Relaxed structures from a DFT study of Mo on Y's site in YAl3N4 (Cm)

They can include metastable forms and reference structures, such as a clean host or a free molecule. Learned potentials proposed many of the starting structures, and made any amorphous part.

A periodic cell (Al27MoN36Y8, charge +3), relaxed in r2SCAN:
72
Lattice="0 -9.8123 0 9.1326 0 5.0285 -8.6343 -4.9061 5.0669" pbc="T T T"
N 0.117 -8.44 1.169
N 0.116 -1.384 1.183
N 0.149 -4.905 1.31
Al 1.939 -8.214 2.074
Al 1.854 -4.905 2.075
Al 1.938 -1.597 2.076
Al -1.416 -11.409 2.438
Al -1.414 -8.209 2.435
Al -1.355 -4.904 2.402
N -1.209 -9.808 3.396
N -1.194 -6.574 3.356
N 4.713 -4.906 3.418
N -1.193 -3.234 3.357
N 4.761 -8.187 3.466
N 4.763 -1.624 3.468
N 1.288 -8.185 3.866
N 1.285 -4.904 3.929
N 1.289 -1.624 3.869
N -4.636 -9.809 3.968
N -4.654 -6.516 3.999
N -4.653 -3.293 4
N 7.449 -9.804 4.11
Al 0.401 -9.811 4.432
Al 0.418 -6.546 4.399
Al 0.417 -3.263 4.4
Al -5.52 -11.443 4.483
Al -5.522 -8.179 4.484
Al 6.32 -8.089 4.524
Al 6.323 -4.905 4.456
Al 6.323 -1.719 4.525
Al -5.489 -4.904 4.58
Y 3.205 -8.152 5.045
Y -2.675 -6.523 5.045
Y 3.207 -4.907 5.038
Y -2.675 -3.289 5.045
Y 3.204 -1.661 5.046
Y -8.613 -11.456 5.066
Y -2.698 -9.815 5.052
Y -8.613 -8.157 5.065
N -2.567 -11.468 6.382
N 3.329 -9.812 6.361
N -2.567 -8.159 6.382
N 3.311 -6.515 6.435
N 3.31 -3.299 6.436
N -5.853 -11.473 6.514
N 0.098 -9.811 6.471
N 6.003 -8.166 6.495
N -5.852 -8.15 6.516
N 0.127 -6.547 6.498
N -2.489 -4.907 6.463
N 6.002 -4.903 6.493
N 0.127 -3.265 6.499
N 6.001 -1.642 6.494
N -5.753 -4.905 6.555
Al -0.863 -11.438 7.126
Al 5.019 -9.81 7.128
Al -0.862 -8.185 7.128
Al 5.03 -6.511 7.15
Al -0.76 -4.906 7.072
Al 5.03 -3.297 7.152
Al 1.828 -13.012 7.494
Al -4.029 -11.453 7.511
Al 1.853 -9.812 7.477
Al -4.029 -8.17 7.512
Al 1.829 -6.611 7.493
Al -3.988 -4.906 7.546
N 1.98 -11.426 8.494
N 1.98 -8.198 8.492
N 1.828 -4.903 8.726
N -1.394 -11.433 9.012
N -1.395 -8.188 9.013
Mo 0.481 -4.928 10.066

A periodic cell (Al27MoN36Y8, charge +1, atomic moments summing to 1.7 μB), relaxed in r2SCAN:
72
Lattice="0 -9.8123 0 9.1326 0 5.0285 -8.6343 -4.9061 5.0669" pbc="T T T"
Y 0.021 -6.604 0.023
Y 0.022 -3.208 0.022
N 0.139 -8.406 1.275
N 0.151 -4.906 1.293
N 0.136 -1.407 1.276
Al 1.866 -8.239 2.071
Al 1.846 -4.905 2.069
Al 1.864 -1.573 2.069
Al -1.354 -11.389 2.435
Al -1.352 -8.232 2.433
Al -1.331 -4.905 2.407
N -1.182 -6.568 3.369
N 4.721 -4.907 3.417
N -1.184 -3.241 3.37
N -1.237 -9.81 3.472
N 4.753 -8.192 3.453
N 4.751 -1.621 3.451
N 1.295 -8.186 3.922
N 1.287 -4.904 3.935
N 1.293 -1.624 3.921
N -4.652 -9.811 3.971
N -4.644 -6.524 3.985
N -4.646 -3.285 3.984
Al 0.417 -6.549 4.43
Al 0.415 -3.261 4.43
Al -5.534 -11.451 4.483
Al 0.393 -9.811 4.469
Al -5.532 -8.172 4.483
Al 6.347 -8.145 4.485
Al -5.515 -4.905 4.546
Al 6.345 -4.904 4.452
Al 6.345 -1.663 4.485
Y 3.222 -8.167 5.042
Y -2.674 -6.533 5.029
Y 3.215 -4.907 5.031
Y -2.677 -3.281 5.029
Y 3.219 -1.644 5.042
Y -2.731 -9.812 5.077
N -2.568 -11.475 6.394
N 3.333 -9.813 6.381
N -2.568 -8.151 6.394
N 3.332 -6.522 6.411
N -2.521 -4.907 6.413
N 3.33 -3.29 6.411
N -5.849 -11.473 6.522
N 0.097 -9.811 6.501
N -5.849 -8.15 6.522
N 6.015 -8.177 6.496
N 0.115 -6.545 6.496
N -5.754 -4.906 6.544
N 6.016 -4.903 6.493
N 0.114 -3.265 6.495
N 6.014 -1.631 6.495
Al -0.862 -11.441 7.14
Al 5.036 -9.81 7.13
Al -0.861 -8.181 7.14
Al 5.05 -6.525 7.136
Al -0.807 -4.905 7.097
Al 5.048 -3.283 7.135
Al 1.845 -13.047 7.497
Al -4.042 -11.465 7.513
Al 1.854 -9.812 7.504
Al -4.042 -8.16 7.513
Al 1.846 -6.577 7.495
Al -4.011 -4.905 7.517
N 1.981 -11.441 8.488
N 1.982 -8.183 8.488
N 1.881 -4.906 8.594
N -1.401 -11.442 9.016
N -1.401 -8.177 9.016
N -1.289 -4.904 9.063
Mo 0.47 -4.908 9.981

A periodic cell (Al27MoN36Y8, charge -1), relaxed in r2SCAN:
72
Lattice="0 -9.8123 0 9.1326 0 5.0285 -8.6343 -4.9061 5.0669" pbc="T T T"
Y -0.008 -3.058 0.047
Y -0.004 -6.747 0.051
N 0.133 -4.905 1.241
N 0.182 -8.448 1.399
N 0.178 -1.371 1.414
Al 1.81 -4.905 2.046
Al 1.862 -8.268 2.111
Al 1.862 -1.548 2.113
Al -1.304 -4.906 2.401
Al -1.319 -11.378 2.469
Al -1.313 -8.25 2.462
N -1.177 -6.562 3.387
N 4.708 -4.91 3.433
N -1.183 -3.254 3.394
N -1.254 -9.812 3.548
N 4.762 -8.19 3.457
N 4.768 -1.627 3.46
N 1.275 -4.907 3.927
N 1.323 -11.437 3.995
N -4.671 -9.81 3.989
N 1.324 -8.19 3.995
N -4.677 -6.519 3.99
N -4.679 -3.289 3.991
Al 0.419 -6.558 4.447
Al 0.418 -3.255 4.449
Al -5.562 -11.453 4.502
Al 0.402 -9.813 4.512
Al -5.561 -8.168 4.502
Al 6.409 -8.167 4.455
Al 6.35 -4.908 4.454
Al 6.419 -1.646 4.457
Al -5.594 -4.904 4.556
Y -2.699 -6.55 5.004
Y 3.191 -4.907 5.036
Y -2.705 -3.263 5.007
Y -2.766 -9.815 5.11
Y 3.259 -8.172 5.069
Y 3.259 -1.635 5.068
N -2.546 -4.908 6.343
N -2.575 -11.483 6.407
N 3.334 -9.811 6.415
N -2.576 -8.144 6.402
N 3.324 -6.518 6.418
N 3.324 -3.291 6.416
N -5.841 -11.472 6.536
N 0.089 -9.812 6.526
N -5.839 -8.153 6.539
N 6.02 -8.183 6.522
N 0.1 -6.548 6.469
N 6.011 -4.904 6.511
N 0.103 -3.262 6.47
N 6.02 -1.629 6.525
N -5.717 -4.908 6.574
Al -0.83 -4.905 7.043
Al 5.039 -6.524 7.143
Al 5.038 -3.284 7.144
Al -0.867 -11.444 7.153
Al 5.044 -9.811 7.15
Al -0.869 -8.181 7.151
Al 1.825 -13.065 7.526
Al -4.049 -11.47 7.529
Al 1.843 -9.811 7.537
Al -4.045 -8.158 7.531
Al 1.825 -6.553 7.531
Al -3.984 -4.909 7.521
N 1.968 -11.443 8.501
N 1.97 -8.181 8.5
N 1.836 -4.899 8.553
N -1.405 -4.902 8.888
N -1.419 -11.421 9.008
N -1.423 -8.21 9.003
Mo 0.281 -4.927 9.926

A periodic cell (Al27MoN36Y8, charge -1, atomic moments summing to 1.6 μB), relaxed in r2SCAN:
72
Lattice="0 -9.8123 0 9.1326 0 5.0285 -8.6343 -4.9061 5.0669" pbc="T T T"
Y 0.019 -6.722 0.017
Y 0.02 -3.086 0.016
N 0.139 -4.903 1.235
N 0.159 -8.425 1.37
N 0.162 -1.388 1.372
Al 1.814 -4.905 2.042
Al 1.846 -8.259 2.088
Al 1.847 -1.552 2.09
Al -1.319 -11.374 2.448
Al -1.319 -8.246 2.446
Al -1.305 -4.904 2.385
N 4.747 -8.19 3.439
N -1.179 -6.557 3.372
N 4.705 -4.907 3.428
N -1.178 -3.251 3.375
N 4.746 -1.624 3.439
N -1.249 -9.81 3.529
N 1.283 -4.905 3.924
N 1.315 -11.434 3.975
N -4.646 -9.809 3.974
N 1.317 -8.188 3.974
N -4.635 -6.532 3.981
N -4.635 -3.276 3.983
Al 0.416 -6.553 4.436
Al 0.417 -3.257 4.438
Al -5.537 -11.451 4.483
Al 0.399 -9.811 4.498
Al -5.538 -8.171 4.483
Al 6.372 -8.171 4.453
Al -5.534 -4.905 4.529
Al 6.348 -4.905 4.457
Al 6.372 -1.639 4.454
Y -2.67 -6.551 5.017
Y 3.2 -4.905 5.046
Y -2.671 -3.264 5.017
Y -2.747 -9.814 5.101
Y 3.248 -8.172 5.053
Y 3.247 -1.64 5.054
N -2.573 -11.475 6.407
N 3.347 -9.812 6.393
N -2.573 -8.153 6.407
N 3.335 -6.532 6.409
N -2.538 -4.908 6.358
N 3.334 -3.28 6.412
N -5.845 -11.471 6.524
N 0.095 -9.811 6.52
N -5.843 -8.153 6.524
N 6.023 -8.183 6.504
N 0.094 -6.549 6.466
N 6.012 -4.903 6.499
N 0.095 -3.264 6.468
N 6.024 -1.626 6.502
N -5.734 -4.905 6.55
Al 5.054 -9.81 7.133
Al 5.052 -6.532 7.132
Al -0.828 -4.907 7.112
Al 5.051 -3.276 7.133
Al -0.864 -11.447 7.153
Al -0.864 -8.177 7.153
Al -4.055 -11.466 7.517
Al 1.86 -9.811 7.517
Al -4.054 -8.16 7.518
Al 1.824 -6.558 7.512
Al -4 -4.907 7.5
Al 1.823 -3.254 7.518
N 1.998 -11.431 8.479
N 1.998 -8.19 8.479
N 1.945 -4.909 8.494
N -1.422 -11.43 9.014
N -1.422 -8.191 9.014
N -1.405 -4.905 8.95
Mo 0.436 -4.906 9.867

A periodic cell (Al27MoN36Y8, charge -3), relaxed in r2SCAN:
72
Lattice="0 -9.8123 0 9.1326 0 5.0285 -8.6343 -4.9061 5.0669" pbc="T T T"
N 0.135 -4.905 1.208
N 0.134 -8.424 1.344
N 0.132 -1.383 1.339
N 2.995 -9.811 1.748
Al 1.796 -4.905 2.042
Al 1.832 -8.281 2.059
Al 1.829 -1.526 2.057
Al -1.334 -11.366 2.411
Al -1.334 -8.253 2.414
Al -1.32 -4.903 2.352
N -1.204 -6.551 3.335
N -1.203 -3.253 3.335
N -1.262 -9.811 3.52
N 4.791 -8.143 3.491
N 4.677 -4.909 3.488
N 4.785 -1.678 3.494
N -4.691 -9.806 3.935
N 1.292 -8.191 3.949
N 1.268 -4.904 3.93
N 1.294 -1.617 3.947
N 7.235 -9.815 4.007
N -4.556 -6.532 4.03
N -4.553 -3.27 4.033
Al 0.38 -6.579 4.402
Al 0.381 -3.229 4.402
Al -5.537 -11.49 4.453
Al 0.38 -9.811 4.484
Al 6.405 -8.195 4.499
Al -5.54 -8.127 4.453
Al 6.354 -4.905 4.484
Al 6.402 -1.619 4.5
Al -5.584 -4.905 4.768
Y -2.804 -9.816 5.05
Y 3.232 -8.146 5.016
Y 3.229 -1.665 5.023
Y -8.551 -11.657 5.051
Y -8.549 -7.963 5.052
Y -2.588 -6.539 5.09
Y 3.165 -4.903 5.117
Y -2.585 -3.283 5.093
N -0.014 -12.935 6.335
N 3.341 -9.809 6.32
N -0.011 -6.695 6.334
N -2.628 -11.424 6.42
N -2.629 -8.208 6.42
N -5.858 -11.463 6.526
N 0.074 -9.813 6.502
N -5.859 -8.159 6.525
N 6.005 -8.178 6.527
N 3.32 -6.55 6.457
N -2.468 -4.914 6.461
N 5.992 -4.902 6.496
N 3.32 -3.263 6.463
N 6.002 -1.628 6.528
Al -0.906 -11.409 7.132
Al 5.032 -9.808 7.109
Al -0.906 -8.219 7.132
Al 5.05 -6.533 7.186
Al -0.693 -4.908 7.231
Al 5.051 -3.272 7.191
Al 1.72 -12.987 7.444
Al 1.719 -6.643 7.434
Al -4.079 -11.45 7.543
Al 1.855 -9.811 7.46
Al -4.081 -8.178 7.543
Al -3.906 -4.91 7.628
N 1.201 -4.91 7.869
N 2.01 -11.392 8.415
N 2.008 -8.231 8.414
N -1.39 -11.432 9.025
N -1.39 -8.192 9.026
Mo 0.932 -4.89 9.728

A periodic cell (Al27MoN36Y8, charge -3, atomic moments summing to 1.8 μB), relaxed in r2SCAN:
72
Lattice="0 -9.8123 0 9.1326 0 5.0285 -8.6343 -4.9061 5.0669" pbc="T T T"
N 0.138 -4.905 1.243
N 0.1 -8.368 1.341
N 0.096 -1.441 1.338
N 3.036 -9.81 1.779
Al 1.836 -8.288 2.014
Al 1.834 -1.518 2.011
Al 1.817 -4.904 2.053
Al -1.369 -11.381 2.417
Al -1.367 -8.24 2.417
Al -1.338 -4.904 2.371
N -1.215 -6.548 3.343
N -1.214 -3.26 3.344
N -1.273 -9.81 3.508
N 4.808 -8.132 3.504
N 4.693 -4.908 3.476
N 4.804 -1.687 3.505
N -4.724 -9.807 3.93
N 1.287 -8.197 3.916
N 1.274 -4.904 3.929
N 1.286 -1.61 3.915
N 7.245 -9.814 4.047
N -4.552 -6.522 4.03
N -4.547 -3.279 4.03
Al -5.55 -11.512 4.447
Al -5.552 -8.106 4.449
Al 0.381 -6.586 4.391
Al 0.381 -3.222 4.391
Al 0.375 -9.81 4.465
Al 6.411 -8.196 4.521
Al 6.357 -4.905 4.477
Al 6.409 -1.618 4.522
Al -5.585 -4.904 4.796
Mo -8.173 -4.902 4.861
Y -2.824 -9.816 5.037
Y 3.218 -8.15 4.998
Y 3.215 -1.659 4.999
Y -8.554 -11.596 5.066
Y -8.554 -8.027 5.067
Y -2.583 -6.53 5.104
Y 3.182 -4.904 5.097
Y -2.582 -3.289 5.107
N 0 -12.915 6.318
N 3.328 -9.81 6.313
N 0 -6.71 6.317
N -2.62 -11.418 6.416
N -2.621 -8.212 6.415
N 3.33 -6.551 6.436
N 3.33 -3.26 6.437
N -5.852 -11.459 6.523
N 0.08 -9.812 6.495
N -5.854 -8.163 6.522
N 5.989 -8.177 6.536
N -2.439 -4.912 6.488
N 5.995 -4.904 6.49
N 5.986 -1.629 6.537
Al -0.893 -11.403 7.12
Al 5.011 -9.809 7.109
Al -0.894 -8.223 7.12
Al 5.048 -6.532 7.188
Al 5.048 -3.273 7.189
Al -0.662 -4.909 7.261
Al 1.721 -13.024 7.391
Al 1.722 -6.603 7.388
Al -4.068 -11.452 7.542
Al 1.85 -9.812 7.455
Al -4.069 -8.176 7.542
Al -3.874 -4.909 7.655
N 1.167 -4.908 7.891
N 1.986 -11.427 8.402
N 1.984 -8.197 8.401
N -1.376 -11.431 9.023
N -1.375 -8.193 9.023

A periodic cell (Al27MoN36Y8, charge -2, atomic moments summing to 0.9 μB), relaxed in r2SCAN:
72
Lattice="0 -9.8123 0 9.1326 0 5.0285 -8.6343 -4.9061 5.0669" pbc="T T T"
N 0.139 -4.907 1.233
N 0.13 -8.41 1.331
N 0.129 -1.4 1.325
N 2.966 -9.811 1.702
Al 1.85 -8.252 2.064
Al 1.814 -4.905 2.054
Al 1.849 -1.555 2.064
Al -1.355 -11.372 2.413
Al -1.355 -8.249 2.415
Al -1.334 -4.905 2.368
N -1.204 -6.556 3.335
N -1.202 -3.251 3.333
N -1.256 -9.812 3.504
N 4.786 -8.155 3.483
N 4.691 -4.908 3.468
N 4.782 -1.664 3.485
N -4.714 -9.807 3.942
N 1.295 -8.189 3.931
N 1.272 -4.904 3.929
N 1.297 -1.617 3.932
N 7.284 -9.814 4.038
N -4.572 -6.517 4.024
N -4.564 -3.284 4.026
Al 0.384 -6.577 4.4
Al 0.386 -3.231 4.4
Al -5.547 -11.499 4.454
Al 0.383 -9.81 4.476
Al 6.401 -8.203 4.498
Al -5.548 -8.12 4.454
Al 6.348 -4.905 4.474
Al 6.398 -1.61 4.5
Al -5.551 -4.901 4.732
Mo -8.165 -4.899 4.88
Y -2.806 -9.815 5.039
Y 3.231 -8.154 5.019
Y 3.23 -1.658 5.026
Y -8.577 -11.602 5.065
Y -8.581 -8.026 5.069
Y -2.591 -6.532 5.09
Y 3.182 -4.904 5.089
Y -2.584 -3.286 5.093
N 0.005 -12.94 6.337
N 3.326 -9.809 6.34
N 0.007 -6.687 6.337
N -2.619 -11.425 6.409
N -2.621 -8.204 6.407
N 3.322 -6.544 6.44
N 3.323 -3.27 6.445
N -5.858 -11.463 6.526
N 0.079 -9.812 6.498
N -5.86 -8.158 6.524
N 5.997 -8.178 6.527
N -2.454 -4.912 6.473
N 5.996 -4.904 6.491
N 5.994 -1.627 6.528
Al -0.897 -11.408 7.122
Al 5.02 -9.808 7.116
Al -0.898 -8.217 7.121
Al 5.046 -6.53 7.177
Al 5.048 -3.277 7.18
Al -0.665 -4.907 7.254
Al 1.719 -13.018 7.399
Al 1.718 -6.61 7.391
Al -4.066 -11.453 7.538
Al 1.844 -9.81 7.474
Al -4.067 -8.174 7.537
Al -3.92 -4.909 7.605
N 1.197 -4.909 7.953
N 1.979 -11.43 8.424
N 1.975 -8.19 8.427
N -1.391 -11.436 9.019
N -1.391 -8.186 9.019

A periodic cell (Al27MoN36Y8, charge -2, atomic moments summing to 2.5 μB), relaxed in r2SCAN:
72
Lattice="0 -9.8123 0 9.1326 0 5.0285 -8.6343 -4.9061 5.0669" pbc="T T T"
N 0.134 -8.379 1.31
N 0.14 -4.911 1.259
N 0.146 -1.437 1.305
N 3.022 -9.816 1.762
Al 1.854 -8.277 2.06
Al 1.823 -4.908 2.061
Al 1.86 -1.54 2.071
Al -1.341 -11.379 2.408
Al -1.348 -8.24 2.409
Al -1.346 -4.907 2.377
N -1.218 -6.555 3.341
N -1.209 -3.255 3.336
N -1.245 -9.812 3.487
N 4.806 -8.139 3.498
N 4.683 -4.908 3.468
N 4.803 -1.677 3.5
N -4.708 -9.804 3.939
N 1.291 -8.194 3.923
N 1.274 -4.907 3.932
N 1.294 -1.618 3.93
N -4.602 -6.504 4.039
N -4.573 -3.277 4.038
N 7.284 -9.809 4.056
Al 0.379 -6.582 4.391
Al 0.383 -3.232 4.393
Al -5.543 -11.487 4.461
Al 0.385 -9.812 4.471
Al 6.405 -8.192 4.516
Al -5.545 -8.128 4.463
Al 6.337 -4.906 4.471
Al 6.406 -1.616 4.516
Al -5.544 -4.878 4.798
Mo -8.229 -4.904 4.855
Y -2.797 -9.817 5.025
Y 3.226 -8.161 5.004
Y 3.228 -1.653 5.014
Y -8.585 -11.571 5.068
Y -8.592 -8.066 5.072
Y -2.606 -6.53 5.1
Y 3.18 -4.906 5.098
Y -2.588 -3.283 5.106
N -0.003 -12.919 6.318
N 3.328 -9.81 6.335
N -0.007 -6.711 6.312
N -2.624 -11.414 6.406
N -2.629 -8.213 6.4
N 3.324 -6.557 6.425
N 3.328 -3.26 6.436
N -5.857 -11.468 6.525
N 0.085 -9.811 6.5
N -5.859 -8.156 6.525
N 5.999 -8.173 6.536
N -2.438 -4.911 6.48
N 5.987 -4.903 6.494
N 6.004 -1.63 6.533
Al -0.901 -11.401 7.115
Al 5.022 -9.808 7.109
Al -0.907 -8.224 7.111
Al 5.034 -6.529 7.186
Al -0.658 -4.908 7.236
Al 5.043 -3.273 7.187
Al 1.717 -13.021 7.376
Al 1.71 -6.611 7.359
Al -4.068 -11.453 7.536
Al 1.854 -9.808 7.475
Al -4.068 -8.174 7.538
Al -3.881 -4.908 7.64
N 1.173 -4.913 7.88
N 1.982 -11.438 8.428
N 1.977 -8.177 8.433
N -1.389 -11.427 9.017
N -1.392 -8.194 9.014

A periodic cell (Al27MoN36Y8, atomic moments summing to 0.9 μB), relaxed in r2SCAN:
72
Lattice="0 -9.8123 0 9.1326 0 5.0285 -8.6343 -4.9061 5.0669" pbc="T T T"
Y 0.017 -6.697 0.028
Y 0.02 -3.122 0.027
N 0.152 -8.451 1.335
N 0.141 -4.909 1.253
N 0.15 -1.369 1.334
Al 1.846 -8.265 2.084
Al 1.821 -4.909 2.05
Al 1.843 -1.553 2.084
Al -1.326 -11.376 2.445
Al -1.325 -8.252 2.444
Al -1.314 -4.908 2.392
N 4.754 -8.197 3.447
N -1.177 -6.569 3.37
N 4.711 -4.911 3.418
N -1.179 -3.248 3.371
N 4.753 -1.623 3.447
N -1.253 -9.814 3.518
N 1.281 -4.907 3.928
N -4.654 -9.814 3.972
N 1.306 -8.191 3.958
N -4.648 -6.528 3.982
N -4.65 -3.288 3.981
N 1.302 -1.625 3.958
Al 0.418 -6.556 4.433
Al 0.416 -3.26 4.433
Al -5.542 -11.453 4.483
Al 0.392 -9.814 4.494
Al -5.541 -8.175 4.485
Al 6.36 -8.151 4.47
Al -5.525 -4.908 4.549
Al 6.347 -4.908 4.452
Al 6.362 -1.665 4.469
Y 3.237 -8.176 5.048
Y -2.676 -6.55 5.013
Y 3.204 -4.909 5.033
Y -2.68 -3.272 5.013
Y 3.234 -1.643 5.047
Y -2.75 -9.814 5.097
N -2.576 -11.484 6.4
N 3.338 -9.816 6.388
N -2.576 -8.148 6.401
N 3.33 -6.527 6.41
N -2.533 -4.91 6.377
N 3.328 -3.291 6.41
N -5.852 -11.479 6.521
N 0.089 -9.813 6.517
N -5.852 -8.151 6.523
N 6.02 -8.184 6.496
N 0.104 -6.547 6.482
N 6.013 -4.907 6.495
N 0.104 -3.268 6.484
N 6.021 -1.632 6.495
N -5.736 -4.91 6.551
Al -0.869 -11.445 7.148
Al 5.045 -9.815 7.132
Al -0.869 -8.183 7.148
Al 5.049 -6.529 7.133
Al -0.822 -4.908 7.07
Al 5.048 -3.285 7.131
Al 1.835 -13.047 7.507
Al -4.055 -11.472 7.514
Al 1.853 -9.815 7.514
Al -4.054 -8.16 7.515
Al 1.837 -6.584 7.506
Al -4.005 -4.91 7.508
N 1.985 -11.437 8.485
N 1.987 -8.194 8.485
N 1.894 -4.909 8.552
N -1.414 -11.436 9.014
N -1.413 -8.192 9.014
N -1.337 -4.907 9.001
Mo 0.431 -4.909 9.87

A periodic cell (Al27MoN36Y8, atomic moments summing to 2.5 μB), relaxed in r2SCAN:
72
Lattice="0 -9.8123 0 9.1326 0 5.0285 -8.6343 -4.9061 5.0669" pbc="T T T"
Y 0.014 -6.657 0.017
Y 0.016 -3.179 0.026
N 0.142 -4.915 1.272
N 0.14 -1.439 1.346
N 0.147 -8.377 1.363
Al 1.866 -8.238 2.092
Al 1.831 -4.911 2.065
Al 1.858 -1.577 2.085
Al -1.354 -11.39 2.445
Al -1.355 -8.238 2.45
Al -1.327 -4.91 2.408
N 4.753 -8.2 3.439
N -1.194 -6.563 3.384
N 4.715 -4.91 3.422
N -1.193 -3.254 3.38
N 4.751 -1.621 3.438
N -1.244 -9.816 3.502
N 1.276 -4.908 3.933
N -4.657 -9.811 3.972
N 1.311 -8.19 3.957
N -4.649 -6.532 3.974
N -4.649 -3.284 3.974
N 1.307 -1.625 3.951
Al 0.409 -6.557 4.441
Al 0.408 -3.258 4.437
Al -5.539 -11.457 4.476
Al 0.396 -9.814 4.485
Al -5.542 -8.171 4.477
Al 6.37 -8.183 4.459
Al -5.554 -4.909 4.507
Al 6.344 -4.908 4.454
Al 6.366 -1.635 4.461
Y 3.243 -8.175 5.047
Y -2.689 -6.545 5.027
Y 3.205 -4.909 5.034
Y -2.688 -3.276 5.025
Y 3.238 -1.64 5.046
Y -2.743 -9.818 5.087
N -2.573 -11.476 6.399
N 3.336 -9.814 6.391
N -2.573 -8.159 6.4
N 3.338 -6.531 6.399
N -2.531 -4.91 6.382
N 3.333 -3.284 6.4
N -5.846 -11.473 6.526
N 0.092 -9.814 6.51
N -5.851 -8.159 6.525
N 6.016 -8.187 6.496
N 0.101 -6.552 6.477
N -5.76 -4.909 6.539
N 6.016 -4.906 6.492
N 0.1 -3.265 6.473
N 6.014 -1.628 6.495
Al -0.862 -11.451 7.137
Al 5.04 -9.814 7.132
Al -0.863 -8.179 7.139
Al 5.05 -6.532 7.127
Al -0.816 -4.907 7.113
Al 5.047 -3.281 7.127
Al -4.044 -11.469 7.516
Al 1.85 -9.813 7.507
Al -4.046 -8.164 7.516
Al 1.834 -6.557 7.485
Al -4.01 -4.91 7.497
Al 1.828 -3.26 7.491
N 1.982 -11.445 8.48
N 1.977 -8.181 8.482
N 1.89 -4.91 8.495
N -1.41 -11.445 9.01
N -1.406 -8.181 9.014
N -1.306 -4.912 8.987
Mo 0.498 -4.888 10.034

A periodic cell (Al27MoN36Y8, charge +2, atomic moments summing to 0.9 μB), relaxed in r2SCAN:
72
Lattice="0 -9.8123 0 9.1326 0 5.0285 -8.6343 -4.9061 5.0669" pbc="T T T"
Y 0.019 -3.226 0.011
N 0.125 -8.413 1.239
N 0.127 -1.396 1.241
N 0.148 -4.905 1.303
Al 1.902 -8.209 2.071
Al 1.852 -4.904 2.073
Al 1.904 -1.597 2.073
Al -1.395 -8.213 2.437
Al -1.348 -4.907 2.409
Al -1.394 -1.602 2.436
N -1.21 -9.814 3.421
N -1.193 -6.568 3.371
N 4.717 -4.908 3.416
N -1.19 -3.246 3.371
N 4.759 -8.193 3.455
N 4.758 -1.624 3.454
N 1.291 -8.181 3.893
N 1.286 -4.903 3.931
N 1.293 -1.626 3.894
N -4.639 -9.809 3.965
N -4.655 -6.518 3.987
N -4.654 -3.288 3.986
Al 0.405 -9.81 4.45
Al 0.414 -6.543 4.423
Al 0.415 -3.263 4.424
Al -5.523 -11.443 4.484
Al -5.524 -8.176 4.484
Al 6.347 -8.132 4.495
Al -5.515 -4.903 4.549
Al 6.33 -4.903 4.454
Al 6.347 -1.674 4.494
Y 3.216 -8.162 5.041
Y -2.68 -6.527 5.037
Y 3.212 -4.905 5.035
Y -2.681 -3.288 5.036
Y 3.216 -1.65 5.041
Y -8.615 -11.49 5.076
Y -2.703 -9.814 5.052
N -2.566 -11.469 6.385
N 3.331 -9.812 6.373
N -2.567 -8.16 6.385
N 3.318 -6.521 6.425
N -2.508 -4.907 6.442
N 3.319 -3.291 6.426
N -5.847 -11.466 6.518
N 0.098 -9.811 6.484
N -5.848 -8.153 6.518
N 6.006 -8.17 6.491
N 0.119 -6.546 6.499
N -5.772 -4.903 6.542
N 6.008 -4.904 6.491
N 0.12 -3.264 6.499
N 6.007 -1.637 6.49
Al -0.86 -11.442 7.13
Al 5.03 -9.81 7.123
Al -0.859 -8.181 7.13
Al 5.039 -6.52 7.139
Al -0.787 -4.904 7.103
Al 5.04 -3.288 7.138
Al 1.836 -13.041 7.504
Al -4.032 -11.46 7.512
Al 1.853 -9.815 7.488
Al -4.033 -8.168 7.512
Al 1.834 -6.587 7.503
Al -4.007 -4.908 7.527
N 1.98 -11.435 8.496
N 1.978 -8.195 8.496
N 1.841 -4.909 8.641
N -1.396 -11.435 9.011
N -1.394 -8.183 9.011
N -1.228 -4.902 9.121
Mo 0.499 -4.906 10.071
